Relaxed surfaces of PtBr2F2 (Cmmm)

Miller indices refer to the conventional cell with roughly a = 7.2 Å, b = 7.3 Å, c = 3.7 Å. A slab's termination, or an adsorbate's site, needn't be the most stable one. Unless it was free, the lattice is the bulk crystal's, which may come from another functional.

A (110) slab (6 Br, 6 F and 3 Pt atoms), relaxed in r2SCAN+rVV10:
15
Lattice="3.6671 0 0 0 5.1156 0 0 0 27.2218" pbc="T T F"
F 0 3.578 7.226
Br 1.834 1.037 7.364
Pt 0 4.992 8.56
Br 1.834 3.851 9.753
F 0 1.303 9.907
F 0 3.782 12.259
Br 1.834 1.232 12.421
Pt 0 0.079 13.611
Br 1.834 4.042 14.801
F 0 1.492 14.963
F 0 3.971 17.315
Br 1.834 1.423 17.468
Pt 0 0.282 18.661
Br 1.834 4.237 19.858
F 0 1.696 19.996

A (310) slab (12 Br, 12 F and 6 Pt atoms), relaxed in r2SCAN+rVV10:
30
Lattice="3.6671 0 0 0 11.5093 0 0 0 28.7776" pbc="T T F"
Br 1.834 0.369 7.295
F 0 9.515 8.293
Pt 0 11.373 8.892
F 0 1.723 9.459
Br 1.834 7.372 9.483
F 0 5.031 10.502
Br 1.834 10.895 10.458
Pt 0 6.885 11.074
Br 1.834 2.867 11.643
F 0 8.763 11.651
F 0 0.475 12.62
Br 1.834 6.404 12.652
Pt 0 2.342 13.214
F 0 4.198 13.828
Br 1.834 9.789 13.986
Br 1.834 1.826 14.792
F 0 7.417 14.95
Pt 0 9.273 15.564
Br 1.834 5.21 16.126
F 0 11.14 16.158
F 0 2.851 17.127
Br 1.834 8.748 17.135
Pt 0 4.73 17.704
Br 1.834 0.72 18.319
F 0 6.584 18.276
Br 1.834 4.243 19.294
F 0 9.892 19.318
Pt 0 0.242 19.885
F 0 2.099 20.485
Br 1.834 11.245 21.483

A (130) slab (12 Br, 12 F and 6 Pt atoms), relaxed in r2SCAN+rVV10:
30
Lattice="3.6671 0 0 0 11.3679 0 0 0 29.4708" pbc="T T F"
F 0 10.831 7.221
Br 1.834 1.611 8.567
Pt 0 0.034 9.056
F 0 3.806 9.511
Br 1.834 9.811 9.533
Br 1.834 6.047 10.722
F 0 0.622 10.945
Pt 0 4.491 11.33
F 0 8.481 11.707
Br 1.834 2.953 11.925
Br 1.834 10.684 13.04
F 0 5.194 13.16
Pt 0 9.109 13.561
F 0 1.74 14.057
Br 1.834 7.527 14.063
Br 1.834 3.948 15.408
F 0 9.735 15.414
Pt 0 2.366 15.91
F 0 6.281 16.311
Br 1.834 0.791 16.431
Br 1.834 8.522 17.546
F 0 2.993 17.764
Pt 0 6.983 18.141
F 0 10.852 18.526
Br 1.834 5.428 18.749
Br 1.834 1.663 19.938
F 0 7.668 19.96
Pt 0 0.073 20.415
Br 1.834 9.864 20.904
F 0 0.644 22.25

A (100) slab (8 Br, 8 F and 4 Pt atoms), relaxed in r2SCAN+rVV10:
20
Lattice="3.6671 0 0 0 7.2902 0 0 0 28.3453" pbc="T T F"
Br 1.834 0 7.316
Pt 0 0 8.991
F 0 1.947 8.974
F 0 5.343 8.974
Br 1.834 0 10.628
Br 1.834 3.645 10.716
F 0 1.688 12.382
Pt 0 3.645 12.372
F 0 5.602 12.382
Br 1.834 3.645 14.032
Br 1.834 0 14.313
Pt 0 0 15.974
F 0 1.957 15.964
F 0 5.333 15.964
Br 1.834 0 17.629
Br 1.834 3.645 17.718
F 0 1.698 19.371
Pt 0 3.645 19.354
F 0 5.592 19.371
Br 1.834 3.645 21.029

A (110) slab (8 Br, 8 F and 4 Pt atoms), relaxed in r2SCAN+rVV10 with the first 6 atoms held:
20
Lattice="3.6671 0 0 0 5.1156 0 0 0 32.3368" pbc="T T F"
Pt 0 0.079 13.611
Br 1.834 4.017 14.807
F 0 1.486 14.997
F 0 3.866 17.34
Br 1.834 1.336 17.53
Pt 0 0.158 18.726
F 0 3.598 7.237
Br 1.834 1.058 7.379
Pt 0 5.011 8.573
Br 1.834 3.867 9.763
F 0 1.32 9.922
F 0 3.795 12.247
Br 1.834 1.238 12.431
Br 1.834 4.115 19.906
F 0 1.558 20.09
F 0 4.033 22.415
Br 1.834 1.485 22.573
Pt 0 0.342 23.764
Br 1.834 4.294 24.958
F 0 1.754 25.1
